Relaxed structures: Pm-3m RbCaF3(100) on Pm-3m SrTiO3(100)

4 cells of RbCaF3(100) on 5 of SrTiO3(100), with [001] along [012]; the film is strained by −1.7% and −1.7% in the plane and +0.9% along its normal. The learned potential PET-MAD placed the film on the substrate, for up to three pairs of terminations. DFT then relaxed up to 6 Å on each side of the interface, with the rest of the substrate held and the rest of the film rigid, and the same atoms of each slab alone.

The interface (20 Ca, 60 F, 75 O, 20 Rb, 25 Sr and 25 Ti atoms), relaxed in r2SCAN+rVV10:
225
Lattice="3.902 7.804 0 -7.804 3.902 0 0 0 53.76" pbc="T T F"
O -1.954 1.948 6.99
O -5.856 5.85 6.99
O -1.954 5.85 6.99
O 1.948 5.85 6.99
O -1.954 9.752 6.99
Sr -7.8 3.904 7.199
Sr -3.898 3.904 7.199
Sr 0.004 3.904 7.199
Sr -3.898 7.806 7.199
Sr 0.004 7.806 7.199
O -0.001 1.949 8.936
Ti -1.95 1.952 8.89
O -5.854 3.9 8.935
O -1.952 3.9 8.935
O 1.95 3.9 8.935
Ti -5.852 5.854 8.89
O -3.903 5.851 8.936
Ti -1.95 5.854 8.89
O -0.001 5.851 8.936
Ti 1.952 5.854 8.89
O -1.952 7.802 8.935
O 1.95 7.802 8.935
O -3.903 9.753 8.936
Ti -1.95 9.756 8.89
O -0.001 9.753 8.936
O -1.952 1.949 10.902
Sr -7.802 3.903 10.944
Sr -3.9 3.903 10.944
Sr 0.002 3.903 10.944
O -5.854 5.851 10.902
O -1.952 5.851 10.902
O 1.95 5.851 10.902
Sr -3.9 7.805 10.944
Sr 0.002 7.805 10.944
O -1.952 9.753 10.902
O -3.902 1.951 12.837
Ti -1.951 1.951 12.837
O 0 1.951 12.837
O -5.853 3.902 12.837
O -1.951 3.902 12.837
O 1.951 3.902 12.837
Ti -5.853 5.853 12.837
O -3.902 5.853 12.837
Ti -1.951 5.853 12.837
O 0 5.853 12.837
Ti 1.951 5.853 12.837
O -1.951 7.804 12.837
O 1.951 7.804 12.837
O -3.902 9.755 12.837
Ti -1.951 9.755 12.837
Sr 0 0 14.788
O -1.951 1.951 14.788
Sr -3.902 3.902 14.788
Sr 0 3.902 14.788
O -5.853 5.853 14.788
O -1.951 5.853 14.788
O 1.951 5.853 14.788
Sr -3.902 7.804 14.788
Sr 0 7.804 14.788
O -1.951 9.755 14.788
O -3.902 1.951 16.739
Ti -1.951 1.951 16.739
O 0 1.951 16.739
O -5.853 3.902 16.739
O -1.951 3.902 16.739
O 1.951 3.902 16.739
Ti -5.853 5.853 16.739
O -3.902 5.853 16.739
Ti -1.951 5.853 16.739
O 0 5.853 16.739
Ti 1.951 5.853 16.739
O -1.951 7.804 16.739
O 1.951 7.804 16.739
O -3.902 9.755 16.739
Ti -1.951 9.755 16.739
Sr 0 0 18.69
O -1.951 1.951 18.69
Sr -3.902 3.902 18.69
Sr 0 3.902 18.69
O -5.853 5.853 18.69
O -1.951 5.853 18.69
O 1.951 5.853 18.69
Sr -3.902 7.804 18.69
Sr 0 7.804 18.69
O -1.951 9.755 18.69
Ti -1.98 1.941 20.624
O -5.84 3.921 20.6
O -1.947 3.898 20.566
Ti -5.875 5.821 20.629
Ti -1.958 5.812 20.624
Ti 1.947 5.846 20.632
O -3.905 5.867 20.65
O 0.004 5.863 20.634
O 1.962 7.829 20.601
Ti -1.988 9.732 20.638
O -3.896 9.755 20.58
O -3.892 1.957 20.662
O 0.017 1.962 20.651
O 1.953 3.906 20.691
O -1.942 7.808 20.693
O 2.012 5.988 22.541
Sr -0.023 0.024 22.65
O -1.901 1.998 22.607
Sr 0.022 3.846 22.626
Sr -3.976 3.901 22.628
O -1.95 5.701 22.559
Sr -3.966 7.722 22.62
Sr 0.004 7.77 22.592
O -2 9.889 22.557
O -5.855 5.781 22.682
O -1.96 7.774 24.237
O -3.963 2.013 24.379
O 1.939 4.009 24.402
Ti -1.901 5.736 24.433
O 0.071 5.859 24.386
Ti 1.963 5.856 24.445
Ti -2.063 9.575 24.432
O -3.88 9.794 24.423
Ti -2.132 1.957 24.493
O -1.835 3.888 24.582
Ti -5.901 5.765 24.611
O -3.781 5.903 24.619
O 2.034 7.904 24.553
O 0.06 1.975 24.773
O -5.771 3.934 24.759
F -1.477 5.927 26.444
F -2.07 9.131 26.429
F -2.524 1.956 26.499
Ca 0.348 4.233 26.478
F 2.04 5.929 26.468
F -5.652 6.535 26.494
Ca -0.716 0.505 26.738
Ca -3.433 7.022 26.7
Ca -4.601 3.152 26.785
F -6.64 3.735 27.529
F -3.753 4.971 27.537
F -0.244 2.506 27.6
F 0.756 4.785 28.767
Rb -0.163 7.566 28.828
F -4.607 2.491 28.905
F -3.081 7.187 28.871
F 2.514 8.209 28.878
Rb -5.936 5.75 29.147
Rb -4.034 9.686 29.117
Rb -2.041 3.659 29.159
Ca -1.092 0.808 31.103
F -3.043 1.783 31.103
Ca -4.994 2.759 31.103
F -0.117 2.759 31.103
F -6.945 3.734 31.103
F -4.019 4.71 31.103
Ca 0.859 4.71 31.103
F -1.092 5.685 31.103
Ca -3.043 6.661 31.103
F 1.834 6.661 31.103
F -4.994 7.636 31.103
F -2.068 8.612 31.103
F -1.092 0.808 33.341
F -4.994 2.759 33.341
Rb -2.068 3.734 33.341
F 0.859 4.71 33.341
Rb -5.97 5.685 33.341
F -3.043 6.661 33.341
Rb -0.117 7.636 33.341
Rb -4.019 9.587 33.341
Ca -1.092 0.808 35.579
F -3.043 1.783 35.579
Ca -4.994 2.759 35.579
F -0.117 2.759 35.579
F -6.945 3.734 35.579
F -4.019 4.71 35.579
Ca 0.859 4.71 35.579
F -1.092 5.685 35.579
Ca -3.043 6.661 35.579
F 1.834 6.661 35.579
F -4.994 7.636 35.579
F -2.068 8.612 35.579
F -1.092 0.808 37.816
F -4.994 2.759 37.816
Rb -2.068 3.734 37.816
F 0.859 4.71 37.816
Rb -5.97 5.685 37.816
F -3.043 6.661 37.816
Rb -0.117 7.636 37.816
Rb -4.019 9.587 37.816
Ca -1.092 0.808 40.054
F -3.043 1.783 40.054
Ca -4.994 2.759 40.054
F -0.117 2.759 40.054
F -6.945 3.734 40.054
F -4.019 4.71 40.054
Ca 0.859 4.71 40.054
F -1.092 5.685 40.054
Ca -3.043 6.661 40.054
F 1.834 6.661 40.054
F -4.994 7.636 40.054
F -2.068 8.612 40.054
F -1.093 0.812 42.283
F -4.994 2.763 42.283
Rb -2.074 3.733 42.259
F 0.858 4.714 42.283
Rb -5.976 5.684 42.259
F -3.043 6.665 42.283
Rb -0.123 7.635 42.259
Rb -4.025 9.586 42.259
Ca -1.098 0.809 44.529
F -3.05 1.782 44.499
Ca -5 2.76 44.529
F -0.127 2.764 44.497
F -6.952 3.733 44.499
F -4.029 4.715 44.497
Ca 0.853 4.711 44.529
F -1.099 5.684 44.499
Ca -3.049 6.662 44.529
F 1.824 6.666 44.497
F -5.001 7.635 44.499
F -2.078 8.617 44.497
Rb -2.071 3.74 46.562
Rb -5.973 5.691 46.562
Rb -0.12 7.642 46.562
Rb -4.021 9.593 46.562
F -1.092 0.816 46.748
F -4.994 2.766 46.748
F 0.859 4.717 46.748
F -3.043 6.668 46.748

The strained slab of Pm-3m RbCaF3(100) alone (20 Ca, 60 F and 20 Rb atoms), relaxed in r2SCAN+rVV10:
100
Lattice="3.902 7.804 0 -7.804 3.902 0 0 0 33.6" pbc="T T F"
Ca -1.103 0.816 6.805
F -3.106 1.685 6.783
Ca -5.003 2.768 6.805
F -0.23 2.818 6.834
F -6.903 3.846 6.795
F -3.925 4.668 6.825
Ca 0.849 4.718 6.805
F -1.05 5.797 6.795
F 1.928 6.617 6.823
Ca -3.053 6.671 6.805
F -5.058 7.537 6.776
F -2.182 8.674 6.828
F -1.108 0.813 8.982
F -4.997 2.765 8.981
Rb -2.078 3.747 8.965
F 0.857 4.717 8.981
Rb -5.978 5.697 8.952
F -3.059 6.671 8.981
Rb -0.12 7.651 8.959
Rb -4.026 9.597 8.966
Ca -1.099 0.816 11.214
F -3.05 1.791 11.214
Ca -5.001 2.767 11.214
F -0.123 2.767 11.214
F -6.952 3.742 11.214
F -4.025 4.718 11.214
Ca 0.852 4.718 11.214
F -1.099 5.693 11.214
Ca -3.05 6.669 11.214
F 1.828 6.669 11.214
F -5.001 7.644 11.214
F -2.074 8.62 11.214
F -1.099 0.816 13.452
F -5.001 2.767 13.452
Rb -2.074 3.742 13.452
F 0.852 4.718 13.452
Rb -5.976 5.693 13.452
F -3.05 6.669 13.452
Rb -0.123 7.644 13.452
Rb -4.025 9.595 13.452
Ca -1.099 0.816 15.69
F -3.05 1.791 15.69
Ca -5.001 2.767 15.69
F -0.123 2.767 15.69
F -6.952 3.742 15.69
F -4.025 4.718 15.69
Ca 0.852 4.718 15.69
F -1.099 5.693 15.69
Ca -3.05 6.669 15.69
F 1.828 6.669 15.69
F -5.001 7.644 15.69
F -2.074 8.62 15.69
F -1.099 0.816 17.927
F -5.001 2.767 17.927
Rb -2.074 3.742 17.927
F 0.852 4.718 17.927
Rb -5.976 5.693 17.927
F -3.05 6.669 17.927
Rb -0.123 7.644 17.927
Rb -4.025 9.595 17.927
Ca -1.099 0.816 20.165
F -3.05 1.791 20.165
Ca -5.001 2.767 20.165
F -0.123 2.767 20.165
F -6.952 3.742 20.165
F -4.025 4.718 20.165
Ca 0.852 4.718 20.165
F -1.099 5.693 20.165
Ca -3.05 6.669 20.165
F 1.828 6.669 20.165
F -5.001 7.644 20.165
F -2.074 8.62 20.165
F -1.099 0.82 22.394
F -5.001 2.771 22.394
Rb -2.081 3.741 22.369
F 0.852 4.722 22.394
Rb -5.983 5.692 22.369
F -3.05 6.673 22.394
Rb -0.13 7.643 22.369
Rb -4.032 9.594 22.369
Ca -1.105 0.817 24.64
F -3.057 1.79 24.609
Ca -5.007 2.768 24.64
F -0.134 2.772 24.607
F -6.959 3.741 24.609
F -4.036 4.723 24.607
Ca 0.846 4.719 24.64
F -1.106 5.692 24.609
Ca -3.056 6.67 24.64
F 1.817 6.674 24.607
F -5.008 7.643 24.609
F -2.085 8.625 24.607
Rb -2.077 3.748 26.672
Rb -5.979 5.699 26.672
Rb -0.126 7.649 26.672
Rb -4.028 9.601 26.672
F -1.099 0.823 26.859
F -5.001 2.774 26.859
F 0.852 4.725 26.859
F -3.05 6.676 26.859

The interface (20 Ca, 60 F, 75 O, 20 Rb, 25 Sr and 25 Ti atoms), relaxed in r2SCAN+rVV10:
225
Lattice="3.902 7.804 0 -7.804 3.902 0 0 0 53.76" pbc="T T F"
O -3.856 1.979 6.904
O 0.046 1.979 6.904
O -5.815 3.936 6.898
O -1.913 3.936 6.898
O -3.856 5.881 6.904
O 0.046 5.881 6.904
O -5.815 7.838 6.898
O -1.913 7.838 6.898
O 1.989 7.838 6.898
O -3.856 9.783 6.904
Ti -2.012 1.905 6.992
Ti -5.914 5.807 6.992
Ti -2.012 5.807 6.992
Ti 1.89 5.807 6.992
Ti -2.012 9.709 6.992
Sr -3.937 3.886 8.732
Sr -0.035 3.886 8.732
Sr -3.937 7.788 8.732
Sr -0.035 7.788 8.732
Sr 3.867 7.788 8.732
O -1.932 1.957 8.832
O -5.834 5.859 8.832
O -1.932 5.859 8.832
O 1.97 5.859 8.832
O -1.932 9.761 8.832
Ti -1.994 1.948 10.8
O -3.88 1.952 10.783
O 0.022 1.952 10.783
O -5.825 3.902 10.783
O -1.923 3.902 10.783
Ti -5.896 5.85 10.8
Ti -1.994 5.85 10.8
Ti 1.908 5.85 10.8
O -3.88 5.854 10.783
O 0.022 5.854 10.783
O -5.825 7.804 10.783
O -1.923 7.804 10.783
O 1.979 7.804 10.783
O -3.88 9.755 10.783
Ti -1.994 9.752 10.8
Sr 0 0 12.722
O -1.951 1.951 12.722
Sr -3.902 3.902 12.722
Sr 0 3.902 12.722
O -5.853 5.853 12.722
O -1.951 5.853 12.722
O 1.951 5.853 12.722
Sr -3.902 7.804 12.722
Sr 0 7.804 12.722
O -1.951 9.755 12.722
O -3.902 1.951 14.673
Ti -1.951 1.951 14.673
O 0 1.951 14.673
O -5.853 3.902 14.673
O -1.951 3.902 14.673
O 1.951 3.902 14.673
Ti -5.853 5.853 14.673
O -3.902 5.853 14.673
Ti -1.951 5.853 14.673
O 0 5.853 14.673
Ti 1.951 5.853 14.673
O -1.951 7.804 14.673
O 1.951 7.804 14.673
O -3.902 9.755 14.673
Ti -1.951 9.755 14.673
Sr 0 0 16.624
O -1.951 1.951 16.624
Sr -3.902 3.902 16.624
Sr 0 3.902 16.624
O -5.853 5.853 16.624
O -1.951 5.853 16.624
O 1.951 5.853 16.624
Sr -3.902 7.804 16.624
Sr 0 7.804 16.624
O -1.951 9.755 16.624
O -3.902 1.951 18.575
Ti -1.951 1.951 18.575
O 0 1.951 18.575
O -5.853 3.902 18.575
O -1.951 3.902 18.575
O 1.951 3.902 18.575
Ti -5.853 5.853 18.575
O -3.902 5.853 18.575
Ti -1.951 5.853 18.575
O 0 5.853 18.575
Ti 1.951 5.853 18.575
O -1.951 7.804 18.575
O 1.951 7.804 18.575
O -3.902 9.755 18.575
Ti -1.951 9.755 18.575
Sr -0.001 0 20.5
O -1.93 1.923 20.537
Sr -3.896 3.898 20.477
Sr 0.006 3.907 20.477
O -5.89 5.846 20.536
O -1.951 5.853 20.457
O 1.988 5.86 20.536
Sr -3.909 7.8 20.477
Sr -0.007 7.809 20.477
O -1.972 9.783 20.537
O -1.927 3.892 22.381
O -3.902 5.833 22.354
Ti -1.952 5.854 22.445
O 0.001 5.874 22.353
O -1.975 7.814 22.382
Ti -1.916 1.949 22.524
O -3.902 1.951 22.529
O -5.869 3.873 22.518
Ti -5.845 5.814 22.528
Ti 1.941 5.894 22.528
O 1.968 7.833 22.519
Ti -1.989 9.759 22.524
O 0.032 1.94 22.557
O 1.951 3.902 22.559
O -3.934 9.766 22.556
Sr -3.775 3.881 24.185
Sr 0.015 4.021 24.183
Sr -3.919 7.687 24.183
Sr -0.129 7.826 24.186
O -1.951 5.853 24.285
Sr -0.002 0.002 24.483
O -1.871 2.113 24.486
O -5.605 5.726 24.464
O 1.703 5.981 24.464
O -2.031 9.595 24.486
F 0.432 1.461 26.641
F -3.131 4.18 26.591
F -0.775 7.528 26.592
F -4.337 10.25 26.641
Ca -1.442 2.666 26.747
F 0.144 4.381 26.652
F -4.048 7.329 26.652
Ca -2.463 9.045 26.747
Ca -5.145 5.324 26.754
Ca 1.24 6.386 26.754
F -5.544 3.18 27.233
F 1.636 8.532 27.231
Rb -1.951 5.856 28.792
Rb -0.002 0.003 29.001
F -1.145 2.958 28.959
F -4.898 5.266 28.976
F 0.998 6.446 28.976
F -2.761 8.753 28.959
Rb -3.903 1.958 29.156
Rb -5.85 7.808 29.194
F -1.951 0.98 31.194
F 0.975 1.955 31.194
F -5.853 2.931 31.194
Ca -0.976 2.931 31.194
F -2.927 3.906 31.194
Ca -4.878 4.882 31.194
F 0 4.882 31.194
F 2.926 5.857 31.194
F -3.902 6.832 31.194
Ca 0.975 6.832 31.194
F -0.976 7.808 31.194
Ca -2.927 8.783 31.194
Rb 0 0.004 33.432
Rb -3.902 1.955 33.432
F -0.976 2.931 33.432
Rb 1.951 3.906 33.432
F -4.878 4.882 33.432
Rb -1.951 5.857 33.432
F 0.975 6.832 33.432
F -2.927 8.783 33.432
F -1.951 0.98 35.669
F 0.975 1.955 35.669
F -5.853 2.931 35.669
Ca -0.976 2.931 35.669
F -2.927 3.906 35.669
Ca -4.878 4.882 35.669
F 0 4.882 35.669
F 2.926 5.857 35.669
F -3.902 6.832 35.669
Ca 0.975 6.832 35.669
F -0.976 7.808 35.669
Ca -2.927 8.783 35.669
Rb 0 0.004 37.907
Rb -3.902 1.955 37.907
F -0.976 2.931 37.907
Rb 1.951 3.906 37.907
F -4.878 4.882 37.907
Rb -1.951 5.857 37.907
F 0.975 6.832 37.907
F -2.927 8.783 37.907
F -1.951 0.98 40.145
F 0.975 1.955 40.145
F -5.853 2.931 40.145
Ca -0.976 2.931 40.145
F -2.927 3.906 40.145
Ca -4.878 4.882 40.145
F 0 4.882 40.145
F 2.926 5.857 40.145
F -3.902 6.832 40.145
Ca 0.975 6.832 40.145
F -0.976 7.808 40.145
Ca -2.927 8.783 40.145
Rb -0.006 0.003 42.349
Rb -3.908 1.954 42.349
Rb 1.945 3.905 42.349
Rb -1.957 5.856 42.349
F -0.976 2.935 42.374
F -4.878 4.886 42.374
F 0.975 6.837 42.374
F -2.927 8.788 42.374
F -1.961 0.985 44.587
F 0.968 1.954 44.589
F -5.863 2.936 44.587
Ca -0.981 2.932 44.619
F -2.934 3.905 44.589
Ca -4.883 4.883 44.619
F -0.01 4.887 44.587
F 2.919 5.856 44.589
F -3.912 6.838 44.587
Ca 0.97 6.834 44.619
F -0.983 7.807 44.589
Ca -2.932 8.785 44.619
Rb -0.003 0.009 46.652
Rb -3.905 1.96 46.652
Rb 1.948 3.911 46.652
Rb -1.954 5.862 46.652
F -0.975 2.938 46.839
F -4.877 4.889 46.839
F 0.976 6.84 46.839
F -2.926 8.791 46.839

The interface (20 Ca, 60 F, 75 O, 20 Rb, 25 Sr and 25 Ti atoms), relaxed in r2SCAN+rVV10:
225
Lattice="3.902 7.804 0 -7.804 3.902 0 0 0 53.76" pbc="T T F"
O -1.954 1.948 6.883
O -5.856 5.85 6.883
O -1.954 5.85 6.883
O 1.948 5.85 6.883
O -1.954 9.752 6.883
Sr -7.8 3.904 7.091
Sr -3.898 3.904 7.091
Sr 0.004 3.904 7.091
Sr -3.898 7.806 7.091
Sr 0.004 7.806 7.091
O -0.001 1.949 8.829
Ti -1.95 1.952 8.783
O -5.854 3.9 8.828
O -1.952 3.9 8.828
O 1.95 3.9 8.828
Ti -5.852 5.854 8.783
O -3.903 5.851 8.829
Ti -1.95 5.854 8.783
O -0.001 5.851 8.829
Ti 1.952 5.854 8.783
O -1.952 7.802 8.828
O 1.95 7.802 8.828
O -3.903 9.753 8.829
Ti -1.95 9.756 8.783
O -0.001 9.753 8.829
O -1.952 1.949 10.794
Sr -7.802 3.903 10.837
Sr -3.9 3.903 10.837
Sr 0.002 3.903 10.837
O -5.854 5.851 10.794
O -1.952 5.851 10.794
O 1.95 5.851 10.794
Sr -3.9 7.805 10.837
Sr 0.002 7.805 10.837
O -1.952 9.753 10.794
O -3.902 1.951 12.729
Ti -1.951 1.951 12.729
O 0 1.951 12.729
O -5.853 3.902 12.729
O -1.951 3.902 12.729
O 1.951 3.902 12.729
Ti -5.853 5.853 12.729
O -3.902 5.853 12.729
Ti -1.951 5.853 12.729
O 0 5.853 12.729
Ti 1.951 5.853 12.729
O -1.951 7.804 12.729
O 1.951 7.804 12.729
O -3.902 9.755 12.729
Ti -1.951 9.755 12.729
Sr 0 0 14.68
O -1.951 1.951 14.68
Sr -3.902 3.902 14.68
Sr 0 3.902 14.68
O -5.853 5.853 14.68
O -1.951 5.853 14.68
O 1.951 5.853 14.68
Sr -3.902 7.804 14.68
Sr 0 7.804 14.68
O -1.951 9.755 14.68
O -3.902 1.951 16.631
Ti -1.951 1.951 16.631
O 0 1.951 16.631
O -5.853 3.902 16.631
O -1.951 3.902 16.631
O 1.951 3.902 16.631
Ti -5.853 5.853 16.631
O -3.902 5.853 16.631
Ti -1.951 5.853 16.631
O 0 5.853 16.631
Ti 1.951 5.853 16.631
O -1.951 7.804 16.631
O 1.951 7.804 16.631
O -3.902 9.755 16.631
Ti -1.951 9.755 16.631
Sr 0 0 18.582
O -1.951 1.951 18.582
Sr -3.902 3.902 18.582
Sr 0 3.902 18.582
O -5.853 5.853 18.582
O -1.951 5.853 18.582
O 1.951 5.853 18.582
Sr -3.902 7.804 18.582
Sr 0 7.804 18.582
O -1.951 9.755 18.582
O 0.011 1.941 20.509
Ti -1.981 1.975 20.468
O -5.84 3.898 20.537
O -1.94 3.89 20.495
O -3.9 5.841 20.547
O 0.008 5.843 20.533
Ti -5.883 5.877 20.511
Ti -1.976 5.865 20.538
Ti 1.928 5.88 20.537
O -5.843 7.795 20.53
O -1.941 7.786 20.545
O 1.969 7.8 20.525
O -3.887 9.747 20.539
O 0.02 9.741 20.503
Ti -1.97 9.768 20.543
O -1.924 1.976 22.439
Sr -3.955 3.945 22.532
Sr -0.001 3.96 22.532
O -5.885 5.848 22.503
O -1.939 5.778 22.499
O 1.957 5.848 22.481
Sr -3.924 7.825 22.544
O -1.887 9.744 22.474
Sr -3.895 11.701 22.511
Sr -0.059 7.803 22.558
Ti -2.005 1.998 24.227
O -3.864 9.735 24.303
O -3.853 1.926 24.416
O -5.854 3.875 24.402
O -3.895 5.806 24.415
O 0.047 5.837 24.384
Ti -5.906 5.921 24.372
Ti -1.993 5.896 24.427
Ti 1.908 5.945 24.404
O -1.96 7.747 24.367
O -5.819 7.776 24.415
O 2.003 7.812 24.382
Ti -2.018 9.793 24.415
O 0.002 1.952 24.485
O -1.918 3.839 24.471
F -1.975 5.697 26.449
F 2.187 5.856 26.405
F -2.068 9.755 26.399
Rb -0.137 0.166 26.543
Rb -4.051 3.809 26.531
Rb 0.183 4.151 26.603
F -5.883 5.86 26.617
Rb -3.774 7.674 26.626
F -3.408 2.307 28.907
F -0.405 2.707 28.899
Ca -6.069 5.933 28.977
Ca -0.248 7.992 28.96
F -5.453 8.051 29.043
F -6.8 3.847 29.124
Ca -2.108 4.125 29.094
F -3.956 5.301 29.1
F 1.885 7.364 29.058
Ca -4.216 9.864 29.052
F -0.792 5.858 29.23
F -2.393 8.58 29.162
Rb -1.188 1.116 31.241
Rb -5.095 3.039 31.232
F -2.144 3.987 31.242
F -6.103 6 31.212
F -0.199 8.048 31.195
F -4.202 9.864 31.234
Rb 0.792 5.02 31.33
Rb -3.155 6.974 31.295
F -3.146 2.091 33.458
F -0.219 3.066 33.458
F -7.048 4.042 33.458
Ca -2.17 4.042 33.458
F -4.121 5.017 33.458
Ca -6.072 5.993 33.458
F -1.195 5.993 33.458
F 1.732 6.968 33.458
F -5.097 7.944 33.458
Ca -0.219 7.944 33.458
F -2.17 8.919 33.458
Ca -4.121 9.895 33.458
Rb -1.195 1.115 35.695
Rb -5.097 3.066 35.695
F -2.17 4.042 35.695
Rb 0.756 5.017 35.695
F -6.072 5.993 35.695
Rb -3.146 6.968 35.695
F -0.219 7.944 35.695
F -4.121 9.895 35.695
F -3.146 2.091 37.933
F -0.219 3.066 37.933
F -7.048 4.042 37.933
Ca -2.17 4.042 37.933
F -4.121 5.017 37.933
Ca -6.072 5.993 37.933
F -1.195 5.993 37.933
F 1.732 6.968 37.933
F -5.097 7.944 37.933
Ca -0.219 7.944 37.933
F -2.17 8.919 37.933
Ca -4.121 9.895 37.933
Rb -1.195 1.115 40.171
Rb -5.097 3.066 40.171
F -2.17 4.042 40.171
Rb 0.756 5.017 40.171
F -6.072 5.993 40.171
Rb -3.146 6.968 40.171
F -0.219 7.944 40.171
F -4.121 9.895 40.171
F -3.146 2.091 42.408
F -0.219 3.066 42.408
F -7.048 4.042 42.408
Ca -2.17 4.042 42.408
F -4.121 5.017 42.408
Ca -6.072 5.993 42.408
F -1.195 5.993 42.408
F 1.732 6.968 42.408
F -5.097 7.944 42.408
Ca -0.219 7.944 42.408
F -2.17 8.919 42.408
Ca -4.121 9.895 42.408
F -2.171 4.043 44.641
F -6.073 5.994 44.641
F -0.22 7.945 44.641
F -4.122 9.896 44.641
Rb -1.198 1.118 44.657
Rb -5.1 3.069 44.657
Rb 0.753 5.02 44.657
Rb -3.149 6.971 44.657
F -3.155 2.097 46.829
F -0.224 3.064 46.831
F -7.057 4.048 46.829
Ca -2.173 4.044 46.816
F -4.126 5.016 46.831
Ca -6.075 5.995 46.816
F -1.204 5.998 46.829
F 1.727 6.966 46.831
F -5.106 7.949 46.829
Ca -0.222 7.946 46.816
F -2.175 8.918 46.831
Ca -4.124 9.897 46.816

The strained slab of Pm-3m RbCaF3(100) alone (20 Ca, 60 F and 20 Rb atoms), relaxed in r2SCAN+rVV10:
100
Lattice="3.902 7.804 0 -7.804 3.902 0 0 0 33.6" pbc="T T F"
F -2.223 4.026 6.772
F -6.017 5.984 6.773
F -0.171 7.941 6.772
F -4.168 9.879 6.773
Rb -1.216 1.068 6.862
Rb -5.071 3.051 6.866
Rb 0.781 4.985 6.87
Rb -3.159 6.921 6.87
F -3.517 2.257 9.045
F -0.404 2.669 8.988
F -6.664 3.831 9.011
Ca -2.167 4.02 8.989
F -0.814 5.783 9.004
Ca -6.069 5.971 8.991
Ca -0.216 7.922 8.989
F -5.468 8.11 9.043
F -2.357 8.518 9.001
Ca -4.118 9.875 8.99
F -3.932 5.368 9.059
F 1.924 7.325 9.05
F -2.143 4.02 11.237
F -6.092 5.974 11.238
F -0.234 7.919 11.237
F -4.101 9.876 11.238
Rb -1.193 1.114 11.303
Rb -5.096 3.061 11.302
Rb 0.754 5.008 11.309
Rb -3.142 6.965 11.306
F -3.142 2.079 13.47
F -0.216 3.054 13.47
F -7.044 4.03 13.47
Ca -2.167 4.03 13.47
F -4.118 5.005 13.47
Ca -6.069 5.981 13.47
F -1.191 5.981 13.47
F 1.735 6.956 13.47
F -5.093 7.932 13.47
Ca -0.216 7.932 13.47
F -2.167 8.907 13.47
Ca -4.118 9.883 13.47
Rb -1.191 1.103 15.708
Rb -5.093 3.054 15.708
F -2.167 4.03 15.708
Rb 0.76 5.005 15.708
F -6.069 5.981 15.708
Rb -3.142 6.956 15.708
F -0.216 7.932 15.708
F -4.118 9.883 15.708
F -3.142 2.079 17.946
F -0.216 3.054 17.946
F -7.044 4.03 17.946
Ca -2.167 4.03 17.946
F -4.118 5.005 17.946
Ca -6.069 5.981 17.946
F -1.191 5.981 17.946
F 1.735 6.956 17.946
F -5.093 7.932 17.946
Ca -0.216 7.932 17.946
F -2.167 8.907 17.946
Ca -4.118 9.883 17.946
Rb -1.191 1.103 20.183
Rb -5.093 3.054 20.183
F -2.167 4.03 20.183
Rb 0.76 5.005 20.183
F -6.069 5.981 20.183
Rb -3.142 6.956 20.183
F -0.216 7.932 20.183
F -4.118 9.883 20.183
F -3.142 2.079 22.421
F -0.216 3.054 22.421
F -7.044 4.03 22.421
Ca -2.167 4.03 22.421
F -4.118 5.005 22.421
Ca -6.069 5.981 22.421
F -1.191 5.981 22.421
F 1.735 6.956 22.421
F -5.093 7.932 22.421
Ca -0.216 7.932 22.421
F -2.167 8.907 22.421
Ca -4.118 9.883 22.421
Rb -1.195 1.105 24.67
Rb -5.097 3.056 24.67
F -2.167 4.031 24.654
Rb 0.756 5.008 24.67
F -6.069 5.982 24.654
Rb -3.146 6.958 24.67
F -0.216 7.933 24.654
F -4.118 9.884 24.654
F -3.151 2.084 26.842
F -0.221 3.052 26.844
F -7.053 4.035 26.842
Ca -2.17 4.032 26.828
F -4.123 5.003 26.844
Ca -6.072 5.983 26.828
F -1.2 5.986 26.842
F 1.73 6.954 26.844
F -5.102 7.937 26.842
Ca -0.219 7.934 26.828
F -2.172 8.905 26.844
Ca -4.121 9.885 26.828
